Relaxed point defects in CuCd2GaTe4 (Pmn21)

Each is one defect in a periodic cell, named by the atoms that it adds and removes. Nearby atoms may have rearranged, and its site needn't be the most stable one. Unless it was free, the lattice is the bulk crystal's, which may come from another functional.

One Cu vacancy (Cd16Cu7Ga8Te32), relaxed in r2SCAN:
63
Lattice="8.8079 7.7284 -7.312 17.6158 0 -14.624 0 0 -14.624" pbc="T T T"
Cd 19.867 5.141 -29.266
Te 19.784 2.436 -28.514
Te 17.616 6.561 -28.266
Te 22.02 6.62 -28.175
Cd 15.423 2.529 -25.707
Cd 19.808 2.529 -25.707
Ga 17.616 6.435 -25.623
Cu 13.208 6.507 -25.576
Cu 22.023 6.507 -25.576
Te 15.37 5.247 -24.82
Te 19.861 5.247 -24.82
Te 13.215 1.141 -24.598
Te 17.616 1.124 -24.561
Cu 17.616 1.234 -21.977
Ga 13.213 1.297 -21.955
Cd 10.947 5.241 -21.954
Cd 15.388 5.191 -21.982
Cd 19.843 5.191 -21.982
Cu 8.808 1.217 -21.934
Te 10.961 2.49 -21.171
Te 15.464 2.472 -21.157
Te 19.768 2.472 -21.157
Te 13.211 6.608 -20.89
Te 17.616 6.576 -20.933
Te 22.021 6.608 -20.89
Te 8.808 6.728 -20.936
Cd 6.616 2.537 -18.333
Cd 11 2.537 -18.333
Cd 15.498 2.488 -18.305
Cd 19.733 2.488 -18.305
Ga 8.808 6.426 -18.345
Ga 17.616 6.429 -18.283
Cu 13.226 6.492 -18.299
Cu 22.005 6.492 -18.299
Te 15.371 5.236 -17.499
Te 19.861 5.236 -17.499
Te 6.556 5.257 -17.506
Te 11.06 5.257 -17.506
Te 4.405 1.157 -17.271
Te 13.21 1.157 -17.271
Te 8.808 1.121 -17.231
Te 17.616 1.083 -17.126
Cd 6.577 5.194 -14.672
Cd 11.039 5.194 -14.672
Cu 8.808 1.216 -14.639
Ga 4.417 1.323 -14.616
Ga 13.199 1.323 -14.616
Cd 15.365 5.141 -14.642
Te 15.447 2.436 -13.89
Te 6.681 2.477 -13.842
Te 10.935 2.477 -13.842
Te 8.808 6.589 -13.658
Te 13.211 6.62 -13.551
Cd 6.622 2.549 -11.003
Cd 10.994 2.549 -11.003
Ga 8.808 6.499 -11.013
Te 6.576 5.267 -10.186
Te 11.04 5.267 -10.186
Te 4.401 1.141 -9.974
Te 8.808 1.121 -9.905
Ga 4.403 1.297 -7.331
Cd 6.668 5.241 -7.33
Te 6.655 2.49 -6.547
